Relaxed surfaces of AlF3 (Cmcm)

Miller indices refer to the conventional cell with roughly a = 6.9 Å, b = 12.0 Å, c = 7.1 Å. A slab's termination, or an adsorbate's site, needn't be the most stable one. Unless it was free, the lattice is the bulk crystal's, which may come from another functional.

A (110) slab (12 Al and 36 F atoms), relaxed in r2SCAN with the first 21 atoms held:
48
Lattice="6.9 0 0 0 7.0835 0 0 0 24.6666" pbc="T T F"
F 3.706 5.313 9.819
Al 3.423 0 9.983
Al 6.873 0 9.983
Al 3.423 3.542 9.983
Al 6.873 3.542 9.983
F 3.141 1.771 10.147
F 6.731 5.313 10.288
F 5.148 0.222 10.457
F 5.148 3.32 10.457
F 0.47 0.251 11.697
F 0.47 3.29 11.697
F 2.979 3.764 11.716
F 2.979 6.862 11.716
Al 1.712 0 12.979
F 2.047 1.771 13.007
Al 1.712 3.542 12.979
F 1.377 5.313 12.951
F 0.444 0.222 14.242
F 0.444 3.32 14.242
F 2.953 3.793 14.26
F 2.953 6.832 14.26
F 4.852 5.313 6.609
F 5.428 1.771 6.685
Al 5.137 3.549 7.026
Al 5.137 7.076 7.026
F 3.849 0.219 8.182
F 3.849 3.323 8.182
F 6.395 3.832 8.196
F 6.395 6.794 8.196
F 1.697 3.743 9.433
F 1.697 6.882 9.433
F 0.056 1.771 9.555
F 5.166 3.692 15.386
F 5.166 6.934 15.386
F 3.479 1.771 15.637
F 0.226 5.313 15.75
Al 3.481 0.005 16.037
Al 3.481 3.537 16.037
Al 6.853 3.549 16.037
Al 6.853 7.076 16.037
F 6.679 1.771 16.12
F 3.373 5.313 16.24
F 1.716 0.143 16.484
F 1.716 3.398 16.484
F 4.093 0.279 17.659
F 4.093 3.263 17.659
F 6.277 3.797 17.675
F 6.277 6.828 17.675
